Relaxed point defects in Sr2GaRuO6 (C2/m)

Each is one defect in a periodic cell, named by the atoms that it adds and removes. Nearby atoms may have rearranged, and its site needn't be the most stable one. Unless it was free, the lattice is the bulk crystal's, which may come from another functional.

One O vacancy (Ga8O47Ru8Sr16, net moment 0.8 μB), relaxed in r2SCAN:
79
Lattice="0 11.0168 0 9.542 -5.5084 0.0045 -3.091 5.5084 -9.0346" pbc="T T T"
Ga 1.681 13.768 -9.03
O 3.383 2.825 -8.068
O -1.367 5.594 -8.066
O -1.389 11.093 -8.064
Sr 3.227 5.464 -7.976
O 3.359 8.256 -8.019
Sr -1.512 8.257 -7.9
Sr 3.259 11.025 -7.896
Sr -1.497 13.786 -7.901
O 5.71 1.401 -7.819
O 0.954 4.137 -7.828
O 5.816 4.111 -7.798
O 5.679 6.837 -7.786
O 1.036 6.888 -7.789
O 0.967 9.667 -7.847
O 5.851 9.703 -7.807
O 1.035 12.399 -7.78
Ru 4.845 2.771 -6.777
Ru 0.085 5.526 -6.782
Ru 4.853 8.272 -6.78
Ru 0.077 11.027 -6.777
O 3.984 4.265 -5.764
O -0.86 9.628 -5.768
O 3.87 1.408 -5.743
Sr 1.638 2.752 -5.653
O -0.871 4.139 -5.742
Sr 6.489 5.464 -5.651
O -0.804 6.881 -5.703
O 3.894 9.534 -5.657
O -0.815 12.388 -5.714
Sr 6.449 0.018 -5.649
Sr 1.562 8.299 -5.644
O 6.294 2.697 -5.471
O 1.63 5.545 -5.505
O 1.527 10.963 -5.473
O 6.257 8.144 -5.445
Ga 3.224 -0.002 -4.507
Ga -1.54 2.749 -4.511
Ga 7.996 2.755 -4.508
Ga 3.185 5.385 -4.391
O 4.933 5.678 -3.655
O 4.939 0.057 -3.569
O 0.17 2.825 -3.562
O 0.152 8.334 -3.543
Sr 4.821 2.711 -3.373
Sr 0.021 5.497 -3.397
O 2.566 6.953 -3.422
Sr 0.039 11.017 -3.383
O 7.27 -1.374 -3.314
O 2.5 1.375 -3.299
O 7.351 1.373 -3.271
O 7.256 4.145 -3.332
Sr 4.822 8.307 -3.32
O 2.608 4.093 -3.202
O 7.372 6.884 -3.245
O 2.563 9.661 -3.238
Ru 6.393 0.004 -2.261
Ru 6.382 5.521 -2.269
Ru 1.622 8.269 -2.264
Ru 1.601 2.723 -2.23
O 5.399 4.135 -1.273
O 0.677 6.866 -1.267
O 5.431 -1.354 -1.218
O 0.615 1.356 -1.242
O 5.506 1.377 -1.207
O 0.727 4.108 -1.189
O 5.498 6.878 -1.194
O 0.735 9.608 -1.195
Sr 7.969 -2.748 -1.124
Sr 3.195 0.01 -1.12
Sr 7.965 2.756 -1.137
Sr 3.191 5.512 -1.093
O 7.85 -0.062 -0.967
O 7.809 5.412 -0.956
O 3.077 8.184 -0.964
O 3.052 2.652 -0.923
Ga 0.004 0.009 -0.009
Ga 4.763 2.759 -0.008
Ga 0.006 5.502 -0.003
